Relaxed structures: I41md NbAs(103) on Fm-3m Mg2Sn(111)

5 cells of NbAs(103) on 7 of Mg2Sn(111), with [3-1-1] along [1-21]; the film is strained by +3.2% and −1.3% in the plane and −0.3% along its normal. The learned potential PET-MAD placed the film on the substrate, for up to three pairs of terminations. DFT then relaxed up to 6 Å on each side of the interface, with the rest of the substrate held and the rest of the film rigid, and the same atoms of each slab alone.

The interface (50 As, 84 Mg, 50 Nb and 42 Sn atoms), relaxed in r2SCAN+rVV10:
226
Lattice="0 8.2516 0 -16.6743 -4.1258 0 0 0 48" pbc="T T F"
Mg -14.29 -0.001 6.867
Mg -9.526 -0.001 6.867
Mg -4.762 -0.001 6.867
Mg -16.672 4.125 6.867
Mg -11.908 4.125 6.867
Mg -7.144 4.125 6.867
Mg -2.38 4.125 6.867
Sn -14.293 -2.752 7.517
Sn -11.911 1.374 7.517
Sn -7.146 1.374 7.517
Sn -2.382 1.374 7.517
Sn -9.528 5.5 7.517
Sn -4.764 5.5 7.517
Sn 0 5.5 7.517
Mg -16.671 -1.377 8.605
Mg -11.907 -1.377 8.605
Mg -7.143 -1.377 8.605
Mg -14.289 2.749 8.605
Mg -9.525 2.749 8.605
Mg -4.761 2.749 8.605
Mg -2.379 6.875 8.605
Mg -14.289 -2.752 10.489
Mg -16.671 1.374 10.489
Mg -11.907 1.374 10.489
Mg -7.143 1.374 10.489
Mg -2.379 1.374 10.489
Mg -9.525 5.5 10.489
Mg -4.761 5.5 10.489
Sn -11.91 -1.375 11.495
Sn -7.146 -1.375 11.495
Sn -14.292 2.751 11.495
Sn -9.528 2.75 11.495
Sn -4.764 2.751 11.495
Sn 0 2.75 11.495
Sn -2.382 6.876 11.495
Mg -14.292 0 12.467
Mg -9.528 0 12.467
Mg -4.764 0 12.467
Mg 0 0 12.467
Mg -11.91 4.126 12.467
Mg -7.146 4.126 12.467
Mg -2.382 4.126 12.467
Mg -11.91 -1.375 14.412
Mg -7.146 -1.375 14.412
Mg -14.292 2.751 14.412
Mg -9.528 2.75 14.412
Mg -4.764 2.751 14.412
Mg 0 2.75 14.412
Mg -2.382 6.876 14.412
Sn -14.292 0 15.385
Sn -9.528 0 15.385
Sn -4.764 0 15.385
Sn 0 0 15.385
Sn -11.91 4.126 15.385
Sn -7.146 4.126 15.385
Sn -2.382 4.126 15.385
Mg -14.292 -2.751 16.357
Mg -11.91 1.375 16.357
Mg -7.146 1.375 16.357
Mg -2.382 1.375 16.357
Mg -9.528 5.501 16.357
Mg -4.764 5.501 16.357
Mg 0 5.501 16.357
Mg -14.292 0 18.302
Mg -9.528 0 18.302
Mg -4.764 0 18.302
Mg 0 0 18.302
Mg -11.91 4.126 18.302
Mg -7.146 4.126 18.302
Mg -2.382 4.126 18.302
Sn -14.292 -2.751 19.275
Sn -11.91 1.375 19.275
Sn -7.146 1.375 19.275
Sn -2.382 1.375 19.275
Sn -9.528 5.501 19.275
Sn -4.764 5.501 19.275
Sn 0 5.501 19.275
Mg -11.91 -1.375 20.247
Mg -7.146 -1.375 20.247
Mg -14.292 2.751 20.247
Mg -9.528 2.75 20.247
Mg -4.764 2.751 20.247
Mg 0 2.75 20.247
Mg -2.382 6.876 20.247
Mg -14.292 -2.751 22.192
Mg -11.91 1.375 22.192
Mg -7.146 1.375 22.192
Mg -2.382 1.375 22.192
Mg -9.528 5.501 22.192
Mg -4.764 5.501 22.192
Mg 0 5.501 22.192
Sn -11.91 -1.375 23.165
Sn -7.146 -1.375 23.165
Sn -14.292 2.751 23.165
Sn -9.528 2.75 23.165
Sn -4.764 2.751 23.165
Sn 0 2.75 23.165
Sn -2.382 6.876 23.165
Mg -7.149 4.141 24.015
Mg -14.294 0.001 24.138
Mg -9.511 0.01 24.134
Mg -4.745 -0.01 24.087
Mg -2.376 4.127 24.063
Mg -16.672 4.076 24.223
Mg -11.918 4.113 24.169
Mg -4.869 2.707 26.038
Mg -16.618 -1.479 26.089
Mg -14.262 2.751 26.107
Mg -9.461 2.854 26.055
Mg -11.815 -1.421 26.164
Mg -6.948 -1.169 26.203
Mg -2.521 6.907 26.316
Sn -7.141 4.337 26.771
Sn -2.419 4.054 26.852
Sn -14.282 -0.106 27.126
Sn -9.369 0.102 27.077
Sn -11.872 4.109 27.094
Sn -16.61 4.033 27.231
Mg -11.826 1.366 27.644
Sn -4.775 0.223 27.819
Mg -0.106 5.387 27.83
Mg -2.144 1.506 28.116
Mg -9.431 5.509 28.134
Mg -4.808 4.772 28.267
Mg -14.201 -2.901 28.368
Mg -7.456 2.21 28.499
As -8.356 -0.679 29.891
As -14.975 1.105 29.851
As -1.756 6.003 29.923
As -11.69 0.202 29.984
As -5.02 6.706 30.006
As -15.852 -2.315 30.438
Nb -16.334 3.289 30.393
As -9.128 4.114 30.419
As -2.426 2.573 30.498
As -5.773 3.319 30.46
As -12.422 5.024 30.45
Nb -2.978 -0.075 30.578
Nb -6.264 0.654 30.595
Nb -9.589 1.506 30.609
Nb -12.897 2.448 30.586
Nb -10.38 -1.81 31.14
Nb -13.71 -0.962 31.121
Nb -0.36 4.042 31.128
Nb -3.694 4.774 31.191
Nb -7.074 5.562 31.16
As -1.169 -0.061 32.432
As -14.556 3.249 32.395
As -4.512 0.758 32.486
As -7.844 1.57 32.483
As -11.182 2.414 32.479
Nb -15.767 -2.725 33.038
As -8.615 -1.803 33.065
As -11.961 -0.963 33.066
As -15.28 -0.125 33.055
Nb -2.425 2.205 33.067
Nb -5.764 3.027 33.061
Nb -9.101 3.851 33.051
Nb -12.457 4.678 33.057
As -1.92 4.815 33.081
As -5.28 5.626 33.075
Nb -6.528 -0.354 33.71
Nb -9.864 0.475 33.707
Nb -13.209 1.33 33.691
Nb -16.527 2.152 33.695
Nb -3.184 7.089 33.701
As -14.013 -2.74 35.019
As -0.674 2.211 35.019
As -4.008 3.036 35.019
As -7.343 3.861 35.019
As -10.678 4.686 35.019
As -4.763 -0.329 35.637
As -8.098 0.496 35.637
As -11.433 1.321 35.637
As -14.768 2.146 35.637
As -1.429 7.097 35.637
Nb -8.607 -2.109 35.655
Nb -11.942 -1.284 35.655
Nb -15.277 -0.459 35.655
Nb -1.938 4.492 35.655
Nb -5.273 5.317 35.655
Nb -16.025 -3.826 36.283
Nb -2.685 1.124 36.283
Nb -6.02 1.95 36.283
Nb -9.355 2.775 36.283
Nb -12.69 3.6 36.283
As -10.188 -1.307 37.605
As -13.523 -0.482 37.605
As -0.183 4.469 37.605
As -3.518 5.294 37.605
As -6.853 6.119 37.605
As -0.927 1.168 38.166
As -4.261 1.993 38.166
As -7.596 2.818 38.166
As -10.931 3.644 38.166
As -14.266 4.469 38.166
Nb -4.766 -0.672 38.274
Nb -8.101 0.153 38.274
Nb -11.436 0.979 38.274
Nb -14.771 1.804 38.274
Nb -1.431 6.755 38.274
Nb -12.188 -2.317 39.001
Nb -15.523 -1.492 39.001
Nb -2.184 3.459 39.001
Nb -5.519 4.284 39.001
Nb -8.853 5.109 39.001
As -2.969 -0.524 40.265
As -6.303 0.302 40.265
As -9.638 1.127 40.265
As -12.973 1.952 40.265
As -16.308 2.777 40.265
Nb -0.886 0.848 40.618
Nb -4.221 1.673 40.618
Nb -7.556 2.498 40.618
Nb -10.891 3.324 40.618
Nb -14.226 4.149 40.618
Nb -8.382 -1.034 40.863
Nb -11.717 -0.209 40.863
Nb -15.052 0.616 40.863
Nb -1.712 5.567 40.863
Nb -5.047 6.392 40.863
As -10.502 -2.506 41.159
As -13.837 -1.681 41.159
As -0.498 3.27 41.159
As -3.833 4.095 41.159
As -7.167 4.92 41.159

The strained slab of I41md NbAs(103) alone (50 As and 50 Nb atoms), relaxed in r2SCAN+rVV10:
100
Lattice="0 8.2516 0 -16.6743 -4.1258 0 0 0 25.6" pbc="T T F"
As -8.318 -0.569 7.161
As -11.653 0.256 7.16
As -14.988 1.081 7.16
As -1.649 6.032 7.16
As -4.984 6.857 7.161
As -15.786 -2.457 7.695
As -2.446 2.493 7.695
As -5.781 3.319 7.695
As -9.116 4.144 7.695
As -12.451 4.969 7.695
Nb -2.926 -0.111 7.957
Nb -6.261 0.715 7.957
Nb -9.595 1.54 7.957
Nb -12.93 2.365 7.957
Nb -16.265 3.19 7.957
Nb -10.358 -1.812 8.346
Nb -13.693 -0.987 8.346
Nb -0.353 3.964 8.346
Nb -3.688 4.79 8.346
Nb -7.023 5.615 8.346
As -1.15 -0.031 9.805
As -4.484 0.794 9.805
As -7.819 1.62 9.805
As -11.154 2.445 9.805
As -14.489 3.27 9.805
Nb -15.74 -2.702 10.327
As -8.585 -1.769 10.3
As -11.92 -0.944 10.3
As -15.255 -0.118 10.3
Nb -2.401 2.249 10.327
Nb -5.736 3.074 10.327
Nb -9.071 3.899 10.327
Nb -12.406 4.724 10.327
As -1.915 4.833 10.3
As -5.25 5.658 10.3
Nb -6.504 -0.321 10.977
Nb -9.839 0.504 10.977
Nb -13.174 1.329 10.977
Nb -16.509 2.154 10.977
Nb -3.169 7.105 10.977
As -13.987 -2.715 12.287
As -0.647 2.236 12.287
As -3.982 3.061 12.287
As -7.317 3.886 12.287
As -10.652 4.712 12.287
Nb -8.581 -2.084 12.923
Nb -11.916 -1.259 12.923
Nb -15.251 -0.434 12.923
As -4.737 -0.304 12.905
As -8.072 0.521 12.905
As -11.407 1.347 12.905
As -14.742 2.172 12.905
Nb -1.911 4.517 12.923
Nb -5.246 5.342 12.923
As -1.402 7.123 12.905
Nb -15.998 -3.801 13.552
Nb -2.659 1.15 13.552
Nb -5.994 1.975 13.552
Nb -9.329 2.8 13.552
Nb -12.664 3.625 13.552
As -10.162 -1.282 14.873
As -13.496 -0.457 14.873
As -0.157 4.494 14.873
As -3.492 5.319 14.873
As -6.827 6.144 14.873
As -0.9 1.193 15.434
As -4.235 2.019 15.434
As -7.57 2.844 15.434
As -10.905 3.669 15.434
As -14.24 4.494 15.434
Nb -4.74 -0.647 15.542
Nb -8.075 0.179 15.542
Nb -11.41 1.004 15.542
Nb -14.745 1.829 15.542
Nb -1.405 6.78 15.542
Nb -12.162 -2.292 16.27
Nb -15.497 -1.467 16.27
Nb -2.157 3.484 16.27
Nb -5.492 4.309 16.27
Nb -8.827 5.134 16.27
As -2.942 -0.498 17.533
As -6.277 0.327 17.533
As -9.612 1.152 17.533
As -12.947 1.977 17.533
As -16.282 2.802 17.533
Nb -0.86 0.873 17.886
Nb -4.195 1.698 17.886
Nb -7.53 2.523 17.886
Nb -10.864 3.349 17.886
Nb -14.199 4.174 17.886
Nb -8.356 -1.009 18.131
Nb -11.691 -0.184 18.131
Nb -15.026 0.641 18.131
Nb -1.686 5.592 18.131
Nb -5.021 6.417 18.131
As -10.476 -2.481 18.427
As -13.811 -1.656 18.427
As -0.471 3.295 18.427
As -3.806 4.12 18.427
As -7.141 4.946 18.427
